Relaxed structures from a DFT study of interstitial Fe inside the layer in free-standing monolayer 2H-WSe2

They can include metastable forms and reference structures, such as a clean host or a free molecule. Learned potentials proposed many of the starting structures, and made any amorphous part.

A slab (FeSe72W36, charge -2), relaxed in HSE06:
109
Lattice="19.7233 0 0 -9.8616 17.0809 0 0 0 19" pbc="T T F"
Se -6.405 13.187 7.582
Se 4.926 4.752 7.749
Se -3.283 7.581 7.749
Se -0.004 7.594 7.749
Se 3.277 7.597 7.748
Se 6.565 7.592 7.749
Se -4.909 10.402 7.733
Se -1.633 10.432 7.736
Se 1.64 10.44 7.749
Se -3.244 13.284 7.733
Se 0.011 13.286 7.748
Se 3.27 1.91 7.818
Se 6.573 1.901 7.759
Se 9.875 1.896 7.761
Se 13.174 1.883 7.794
Se 16.464 1.866 7.837
Se -0.004 1.952 7.796
Se -1.648 4.748 7.788
Se 8.223 4.742 7.752
Se 11.513 4.734 7.761
Se 14.801 4.726 7.775
Se 1.639 4.762 7.772
Se 9.858 7.591 7.759
Se 13.148 7.58 7.756
Se 4.914 10.434 7.772
Se 8.199 10.448 7.818
Se 11.469 10.442 7.779
Se 3.282 13.287 7.788
Se 6.525 13.261 7.796
Se -1.634 16.138 7.755
Se 1.664 16.134 7.775
Se 4.972 16.124 7.837
Se -4.952 16.161 7.779
Se 9.79 13.265 7.895
Se -8.236 16.204 7.895
Se 8.291 16.09 8.014
W -8.047 14.136 9.289
W 6.585 0.001 9.419
W 9.869 0.001 9.422
W 8.224 2.846 9.415
W 11.511 2.844 9.429
W 4.946 2.878 9.425
W -3.294 5.71 9.431
W 0 5.724 9.432
W 3.29 5.715 9.418
W 6.572 5.695 9.408
W 9.865 5.689 9.415
W 13.152 5.687 9.423
W -4.919 8.526 9.409
W -1.644 8.545 9.408
W 1.633 8.547 9.412
W 4.914 8.527 9.418
W 8.198 8.512 9.425
W 11.51 8.53 9.419
W -6.541 11.359 9.383
W -3.27 11.378 9.391
W -0.004 11.385 9.408
W 3.261 11.372 9.432
W -4.889 14.219 9.383
W -1.625 14.231 9.409
W 1.626 14.231 9.431
W 3.314 0.039 9.503
W 16.436 0 9.529
W -1.632 2.889 9.482
W 1.622 2.914 9.475
W 14.803 2.851 9.46
W 9.841 11.345 9.503
W 6.505 11.373 9.475
W 4.9 14.202 9.482
W 3.289 17.07 9.46
W 0.047 0.242 9.624
W 8.032 14.072 9.624
Fe 10.259 14.953 10.461
Se -6.517 13.252 11.038
Se 6.585 1.902 11.078
Se 9.861 1.899 11.081
Se 13.144 1.901 11.105
Se 16.434 1.928 11.149
Se 3.322 1.978 11.11
Se 8.218 4.745 11.07
Se 11.504 4.745 11.082
Se -1.653 4.807 11.107
Se 1.655 4.817 11.106
Se 4.939 4.768 11.079
Se 14.79 4.761 11.099
Se -3.285 7.608 11.082
Se -0.007 7.618 11.083
Se 3.273 7.6 11.079
Se 6.558 7.572 11.08
Se 9.864 7.581 11.078
Se 13.156 7.587 11.076
Se -4.912 10.429 11.056
Se -1.647 10.44 11.066
Se 1.617 10.431 11.083
Se 4.874 10.392 11.106
Se 8.166 10.368 11.111
Se 11.548 10.419 11.085
Se -3.27 13.274 11.056
Se -0.013 13.275 11.082
Se 3.228 13.262 11.107
Se -4.892 16.104 11.084
Se -1.637 16.128 11.076
Se 1.628 16.126 11.099
Se 4.904 16.119 11.149
Se -0.003 2.1 11.24
Se 6.398 13.187 11.24
Se 8.208 16.138 11.206
Se 9.586 13.036 11.418
Se -8.14 16.495 11.417

A slab (FeSe72W36, charge +2, net moment 2 μB), relaxed in rev-vdW-DF2:
109
Lattice="19.8263 0 0 -9.9132 17.1701 0 0 0 19" pbc="T T F"
Se -1.654 4.943 7.699
Se -8.112 16.128 7.699
Se 4.804 16.128 7.699
Se 3.324 1.903 7.817
Se 6.617 1.912 7.813
Se 9.901 1.912 7.813
Se 13.195 1.904 7.817
Se 1.658 4.789 7.817
Se 4.963 4.773 7.82
Se 8.259 4.773 7.813
Se 11.556 4.773 7.82
Se 14.86 4.789 7.817
Se 3.312 7.636 7.813
Se 6.611 7.628 7.813
Se 9.907 7.628 7.813
Se 13.206 7.637 7.812
Se -3.324 7.673 7.818
Se 0.016 7.673 7.818
Se -4.954 10.495 7.809
Se -1.654 10.502 7.813
Se 1.645 10.495 7.809
Se 4.954 10.48 7.813
Se 8.259 10.483 7.82
Se 11.564 10.481 7.812
Se -6.583 13.317 7.818
Se -3.298 13.349 7.813
Se -0.01 13.349 7.813
Se 3.275 13.317 7.818
Se 6.593 13.337 7.817
Se 9.925 13.337 7.817
Se -4.913 16.21 7.818
Se -1.654 16.21 7.809
Se 1.605 16.21 7.818
Se -0.001 1.907 7.878
Se 16.52 1.907 7.877
Se 8.259 16.215 7.877
W 6.633 0.005 9.5
W 9.886 0.005 9.5
Fe 18.172 0.953 9.501
W 1.696 2.887 9.5
W 4.967 2.859 9.5
W 8.259 2.869 9.5
W 11.551 2.859 9.5
W 14.822 2.887 9.5
W -1.654 3.271 9.5
W 3.307 5.735 9.5
W 6.613 5.726 9.5
W 9.905 5.726 9.5
W 13.211 5.735 9.5
W -3.301 5.759 9.5
W -0.007 5.76 9.5
W -1.654 8.605 9.5
W 1.668 8.604 9.5
W 4.962 8.58 9.5
W 8.259 8.577 9.5
W 11.556 8.58 9.5
W 14.85 8.604 9.5
W -3.305 11.447 9.5
W -0.003 11.447 9.5
W 3.295 11.421 9.5
W 6.599 11.436 9.5
W 9.919 11.436 9.5
W 13.223 11.421 9.5
W -8.228 14.293 9.5
W -4.941 14.297 9.5
W -1.654 14.307 9.5
W 1.633 14.297 9.5
W 4.92 14.293 9.5
W 8.259 14.255 9.5
W -9.559 16.964 9.5
W 6.251 16.964 9.5
W -6.581 17.147 9.5
W 3.273 17.147 9.5
Se -0.001 1.907 11.123
Se 16.519 1.907 11.123
Se 8.259 16.214 11.123
Se 3.324 1.903 11.183
Se 6.617 1.912 11.187
Se 9.901 1.912 11.187
Se 13.195 1.904 11.183
Se 1.658 4.789 11.183
Se 4.963 4.773 11.18
Se 8.259 4.773 11.187
Se 11.556 4.773 11.18
Se 14.86 4.789 11.182
Se 3.312 7.637 11.187
Se 6.611 7.628 11.187
Se 9.907 7.628 11.187
Se 13.206 7.637 11.187
Se -3.324 7.672 11.181
Se 0.016 7.673 11.182
Se -4.954 10.495 11.191
Se -1.654 10.501 11.187
Se 1.645 10.495 11.191
Se 4.954 10.48 11.187
Se 8.259 10.483 11.18
Se 11.564 10.481 11.187
Se -6.583 13.317 11.181
Se -3.298 13.349 11.187
Se -0.01 13.349 11.187
Se 3.275 13.317 11.182
Se 6.593 13.337 11.182
Se 9.925 13.337 11.182
Se -4.913 16.21 11.181
Se -1.654 16.21 11.191
Se 1.605 16.21 11.181
Se -1.654 4.943 11.3
Se -8.112 16.128 11.301
Se 4.804 16.128 11.3

A slab (FeSe72W36, charge +1, net moment 3 μB), relaxed in rev-vdW-DF2:
109
Lattice="19.8263 0 0 -9.9132 17.1701 0 0 0 19" pbc="T T F"
Se -1.652 4.952 7.709
Se -8.103 16.125 7.709
Se 4.798 16.125 7.709
Se 3.323 1.9 7.819
Se 6.618 1.912 7.815
Se 9.904 1.912 7.815
Se 13.199 1.9 7.819
Se 1.655 4.79 7.819
Se 4.96 4.772 7.822
Se 8.261 4.773 7.816
Se 11.562 4.772 7.822
Se 14.867 4.79 7.819
Se 3.312 7.637 7.815
Se 6.612 7.629 7.816
Se 9.91 7.629 7.816
Se 13.209 7.637 7.815
Se -3.321 7.68 7.818
Se 0.016 7.68 7.818
Se -4.951 10.496 7.81
Se -1.652 10.505 7.813
Se 1.646 10.496 7.81
Se 4.955 10.483 7.815
Se 8.261 10.488 7.822
Se 11.567 10.483 7.815
Se -6.575 13.316 7.818
Se -3.293 13.348 7.813
Se -0.011 13.348 7.813
Se 3.271 13.316 7.818
Se 6.593 13.342 7.819
Se 9.929 13.342 7.819
Se -4.907 16.206 7.818
Se -1.652 16.21 7.81
Se 1.602 16.206 7.818
Se 0.008 1.913 7.876
Se 16.513 1.913 7.876
Se 8.261 16.206 7.876
W 6.635 0.003 9.5
W 9.887 0.003 9.501
Fe 18.174 0.954 9.498
W 1.698 2.888 9.5
W 4.968 2.856 9.5
W 8.261 2.868 9.5
W 11.553 2.856 9.5
W 14.823 2.888 9.5
W -1.652 3.26 9.5
W 3.305 5.737 9.5
W 6.613 5.726 9.5
W 9.909 5.726 9.501
W 13.216 5.737 9.5
W -3.295 5.775 9.5
W -0.01 5.775 9.5
W -1.652 8.612 9.5
W 1.668 8.606 9.5
W 4.962 8.582 9.5
W 8.261 8.58 9.5
W 11.56 8.582 9.5
W 14.853 8.606 9.5
W -3.302 11.448 9.501
W -0.002 11.448 9.501
W 3.294 11.422 9.5
W 6.598 11.439 9.5
W 9.924 11.439 9.5
W 13.228 11.422 9.5
W -8.211 14.291 9.5
W -4.933 14.295 9.5
W -1.652 14.306 9.501
W 1.629 14.295 9.5
W 4.907 14.291 9.5
W 8.261 14.255 9.5
W -9.568 16.971 9.5
W 6.264 16.971 9.5
W -6.569 17.136 9.5
W 3.265 17.136 9.5
Se 0.008 1.913 11.123
Se 16.514 1.913 11.123
Se 8.261 16.207 11.123
Se 3.323 1.9 11.181
Se 6.618 1.912 11.186
Se 9.904 1.912 11.186
Se 13.199 1.9 11.182
Se 1.655 4.789 11.181
Se 4.96 4.772 11.179
Se 8.261 4.773 11.185
Se 11.562 4.772 11.179
Se 14.867 4.789 11.182
Se 3.312 7.637 11.186
Se 6.612 7.629 11.185
Se 9.91 7.629 11.185
Se 13.209 7.637 11.186
Se -3.321 7.679 11.183
Se 0.016 7.679 11.183
Se -4.951 10.496 11.191
Se -1.652 10.505 11.188
Se 1.646 10.496 11.191
Se 4.955 10.483 11.186
Se 8.261 10.489 11.179
Se 11.567 10.483 11.186
Se -6.575 13.316 11.183
Se -3.293 13.348 11.188
Se -0.011 13.348 11.188
Se 3.271 13.316 11.183
Se 6.593 13.342 11.181
Se 9.929 13.342 11.181
Se -4.907 16.206 11.183
Se -1.652 16.21 11.191
Se 1.603 16.206 11.183
Se -1.652 4.952 11.291
Se -8.103 16.125 11.291
Se 4.799 16.125 11.291

A slab (FeSe72W36, net moment 2 μB), relaxed in rev-vdW-DF2:
109
Lattice="19.8263 0 0 -9.9132 17.1701 0 0 0 19" pbc="T T F"
Se 0.038 2.02 7.717
Se 16.486 2.019 7.719
Se -1.651 5.035 7.686
Se 3.336 1.888 7.827
Se 13.188 1.888 7.827
Se 1.666 4.821 7.821
Se 14.859 4.82 7.822
Se -3.324 7.721 7.841
Se 0.022 7.721 7.841
Se -8.131 16.114 7.758
Se 4.83 16.115 7.759
Se 8.263 16.112 7.812
Se 6.621 1.904 7.857
Se 9.904 1.904 7.857
Se 4.964 4.77 7.857
Se 8.262 4.767 7.862
Se 11.56 4.77 7.858
Se 3.315 7.65 7.856
Se 6.613 7.626 7.869
Se 9.912 7.626 7.87
Se 13.209 7.649 7.857
Se -4.953 10.512 7.865
Se -1.651 10.529 7.862
Se 1.651 10.512 7.865
Se 4.953 10.479 7.872
Se 8.262 10.476 7.877
Se 11.572 10.479 7.872
Se -6.578 13.316 7.871
Se 3.277 13.317 7.871
Se 6.589 13.316 7.873
Se 9.936 13.316 7.873
Se -3.294 13.356 7.869
Se -0.007 13.356 7.869
Se -4.918 16.2 7.865
Se -1.651 16.208 7.861
Se 1.617 16.201 7.866
Fe 18.176 0.975 9.029
W -1.652 3.257 9.393
W 6.629 0.001 9.545
W 9.896 0.001 9.545
W 4.96 2.85 9.529
W 11.564 2.85 9.53
W 1.69 2.884 9.465
W 8.262 2.861 9.544
W 14.834 2.884 9.466
W 3.303 5.739 9.526
W 6.612 5.717 9.545
W 9.913 5.717 9.545
W 13.221 5.739 9.527
W -3.29 5.802 9.495
W -0.012 5.801 9.494
W -4.97 8.614 9.544
W -1.651 8.627 9.536
W 1.668 8.614 9.544
W 8.262 14.237 9.546
W -8.215 14.283 9.55
W 4.914 14.283 9.55
W -9.662 16.952 9.509
W 6.361 16.954 9.511
W -6.595 17.139 9.526
W 3.294 17.139 9.527
W 4.959 8.577 9.553
W 8.262 8.571 9.555
W 11.565 8.577 9.553
W 3.298 11.427 9.558
W 6.6 11.422 9.556
W 9.925 11.421 9.556
W 13.227 11.427 9.558
W -3.301 11.458 9.556
W 0 11.458 9.556
W -4.94 14.295 9.553
W -1.651 14.311 9.555
W 1.639 14.296 9.554
Se -0.055 1.899 11.001
Se 16.578 1.899 11.003
Se 3.28 1.909 11.19
Se 6.606 1.911 11.224
Se 9.918 1.912 11.224
Se 13.244 1.909 11.191
Se 1.631 4.768 11.172
Se 4.945 4.761 11.21
Se 8.262 4.764 11.229
Se 11.579 4.761 11.211
Se 14.893 4.768 11.173
Se -1.651 4.911 11.245
Se 3.303 7.625 11.228
Se 6.609 7.616 11.234
Se 9.916 7.616 11.234
Se 13.221 7.625 11.228
Se -3.312 7.67 11.212
Se 0.011 7.67 11.211
Se -4.949 10.497 11.243
Se -1.651 10.507 11.238
Se 1.647 10.497 11.243
Se 4.954 10.474 11.242
Se 8.262 10.476 11.237
Se 11.571 10.474 11.243
Se -6.583 13.326 11.24
Se 3.281 13.326 11.24
Se 6.6 13.33 11.232
Se 9.925 13.33 11.232
Se -3.296 13.358 11.243
Se -0.006 13.358 11.243
Se -4.935 16.219 11.22
Se -1.651 16.218 11.238
Se 1.633 16.219 11.22
Se 8.262 16.17 11.151
Se -8.153 16.148 11.313
Se 4.852 16.148 11.314

A slab (FeSe72W36, charge -1, net moment 1 μB), relaxed in rev-vdW-DF2:
109
Lattice="19.8263 0 0 -9.9132 17.1701 0 0 0 19" pbc="T T F"
Se -6.475 13.278 7.565
Se 6.609 1.905 7.696
Se 9.926 1.904 7.696
Se 13.241 1.894 7.729
Se -1.657 4.766 7.729
Se 1.645 4.774 7.716
Se 4.951 4.776 7.683
Se 8.267 4.766 7.683
Se 11.575 4.76 7.695
Se 14.878 4.753 7.714
Se -3.302 7.624 7.693
Se -0.005 7.631 7.692
Se 3.294 7.637 7.686
Se 6.6 7.633 7.682
Se 9.915 7.632 7.696
Se 13.218 7.625 7.698
Se -4.946 10.468 7.693
Se -1.648 10.49 7.684
Se 1.649 10.497 7.692
Se 4.949 10.497 7.715
Se 11.536 10.503 7.735
Se -3.277 13.358 7.693
Se 0.008 13.356 7.694
Se 3.305 13.361 7.729
Se -4.98 16.237 7.735
Se -1.647 16.219 7.698
Se 1.67 16.218 7.714
Se -0.006 1.931 7.76
Se 3.289 1.915 7.758
Se 16.545 1.876 7.78
Se 8.247 10.503 7.757
Se 6.585 13.348 7.759
Se 4.996 16.212 7.78
Se 9.863 13.343 7.872
Se -8.276 16.266 7.872
Se 8.324 16.18 7.961
W -8.088 14.209 9.328
W 6.622 0.001 9.386
W 9.918 0.001 9.382
W -1.646 2.897 9.447
W 1.636 2.912 9.441
W 4.976 2.892 9.381
W 8.268 2.862 9.369
W 11.57 2.859 9.384
W 14.875 2.867 9.419
W -3.311 5.738 9.392
W -0.002 5.747 9.393
W 3.308 5.741 9.374
W 6.609 5.723 9.36
W 9.916 5.717 9.369
W 13.219 5.718 9.381
W -4.948 8.571 9.377
W -1.653 8.589 9.373
W 1.644 8.59 9.372
W 4.943 8.574 9.374
W 8.244 8.553 9.381
W 11.57 8.574 9.385
W -6.583 11.432 9.372
W -3.292 11.439 9.366
W -0.004 11.446 9.373
W 3.283 11.437 9.393
W 6.557 11.435 9.44
W -4.931 14.294 9.373
W -1.636 14.308 9.378
W 1.636 14.307 9.392
W 4.929 14.285 9.447
W 3.303 17.163 9.419
W 3.341 0.048 9.477
W 16.513 0.005 9.499
W 9.889 11.391 9.476
W 0.027 0.2 9.609
W 8.101 14.185 9.609
Fe 10.312 15.031 10.609
Se 8.261 4.77 11.044
Se 6.625 1.917 11.058
Se 9.912 1.911 11.058
Se 13.207 1.914 11.085
Se 16.509 1.947 11.135
Se 3.354 2.007 11.099
Se -1.663 4.83 11.09
Se 1.665 4.836 11.085
Se 4.969 4.796 11.054
Se 11.562 4.769 11.058
Se 14.863 4.787 11.078
Se -3.301 7.645 11.066
Se 3.293 7.638 11.056
Se 6.592 7.607 11.054
Se 9.913 7.613 11.057
Se 13.223 7.622 11.061
Se -0.005 7.654 11.063
Se 4.905 10.448 11.085
Se 8.2 10.4 11.098
Se -4.937 10.478 11.052
Se -1.652 10.493 11.054
Se 1.63 10.485 11.063
Se 11.605 10.46 11.083
Se -6.542 13.316 11.075
Se -3.282 13.345 11.052
Se -0.01 13.345 11.066
Se 3.246 13.334 11.09
Se -4.908 16.199 11.083
Se -1.641 16.216 11.062
Se 1.634 16.213 11.079
Se 4.917 16.208 11.135
Se -0.011 2.099 11.22
Se 6.438 13.268 11.219
Se 8.216 16.242 11.237
Se 9.609 13.046 11.435
Se -8.146 16.633 11.435

A slab (FeSe72W36, charge -2), relaxed in rev-vdW-DF2:
109
Lattice="19.8263 0 0 -9.9132 17.1701 0 0 0 19" pbc="T T F"
Se -6.459 13.268 7.565
Se 6.605 1.907 7.721
Se 9.925 1.905 7.719
Se 13.243 1.893 7.75
Se -1.655 4.77 7.747
Se 1.647 4.784 7.731
Se 4.95 4.775 7.708
Se 8.265 4.767 7.711
Se 11.574 4.761 7.719
Se 14.88 4.753 7.732
Se -3.3 7.624 7.709
Se -0.004 7.633 7.709
Se 3.294 7.637 7.708
Se 6.601 7.634 7.708
Se 9.912 7.635 7.721
Se 13.217 7.624 7.717
Se -4.941 10.464 7.703
Se -1.644 10.488 7.697
Se 1.648 10.495 7.709
Se 4.941 10.49 7.731
Se -3.272 13.355 7.703
Se 0.008 13.355 7.709
Se 3.302 13.357 7.747
Se -1.646 16.22 7.717
Se 1.671 16.216 7.732
Se 3.283 1.915 7.785
Se 16.552 1.876 7.795
Se -0.002 1.952 7.757
Se 8.244 10.507 7.785
Se 11.531 10.503 7.751
Se 6.569 13.334 7.757
Se -4.983 16.241 7.751
Se 4.999 16.206 7.795
Se 9.858 13.342 7.874
Se -8.278 16.27 7.875
Se 8.334 16.174 7.973
W -8.084 14.206 9.326
W 6.621 -0.001 9.403
W 9.921 -0.001 9.4
W 4.971 2.892 9.407
W 8.267 2.861 9.393
W 11.571 2.858 9.405
W 14.88 2.867 9.435
W -3.31 5.74 9.409
W 3.306 5.743 9.396
W 6.606 5.725 9.386
W 9.917 5.719 9.393
W 13.223 5.718 9.4
W 0.001 5.752 9.411
W -4.945 8.571 9.392
W -1.652 8.591 9.388
W 1.641 8.592 9.391
W 4.94 8.574 9.396
W 8.242 8.557 9.406
W 11.572 8.575 9.403
W -6.577 11.427 9.38
W -3.287 11.437 9.377
W -0.005 11.444 9.388
W 3.28 11.431 9.411
W -4.924 14.291 9.38
W -1.635 14.306 9.392
W 1.635 14.305 9.409
W 3.305 17.158 9.435
W 3.327 0.036 9.495
W 16.522 0 9.504
W -1.636 2.9 9.461
W 1.627 2.93 9.458
W 6.537 11.435 9.458
W 9.893 11.409 9.495
W 4.931 14.275 9.461
W 0.052 0.238 9.615
W 8.081 14.145 9.615
Fe 10.264 15.06 10.485
Se 6.62 1.912 11.079
Se 9.914 1.908 11.078
Se 13.214 1.91 11.099
Se 16.518 1.938 11.145
Se 3.338 1.993 11.114
Se -1.661 4.831 11.105
Se 1.664 4.844 11.107
Se 4.965 4.794 11.079
Se 8.261 4.77 11.067
Se 11.565 4.769 11.078
Se 14.868 4.785 11.096
Se -3.3 7.647 11.081
Se 3.29 7.639 11.076
Se 6.591 7.612 11.079
Se 9.915 7.619 11.079
Se 13.226 7.625 11.078
Se -0.007 7.657 11.081
Se 4.898 10.446 11.107
Se 8.204 10.421 11.114
Se -4.935 10.481 11.064
Se -1.653 10.493 11.069
Se 1.627 10.486 11.081
Se 11.607 10.47 11.094
Se -6.542 13.316 11.077
Se -3.283 13.342 11.063
Se -0.011 13.343 11.081
Se 3.247 13.332 11.105
Se -4.916 16.192 11.094
Se -1.642 16.212 11.078
Se 1.638 16.21 11.096
Se 4.929 16.204 11.145
Se -0.003 2.107 11.246
Se 6.435 13.257 11.246
Se 8.235 16.232 11.224
Se 9.652 13.099 11.435
Se -8.17 16.57 11.435
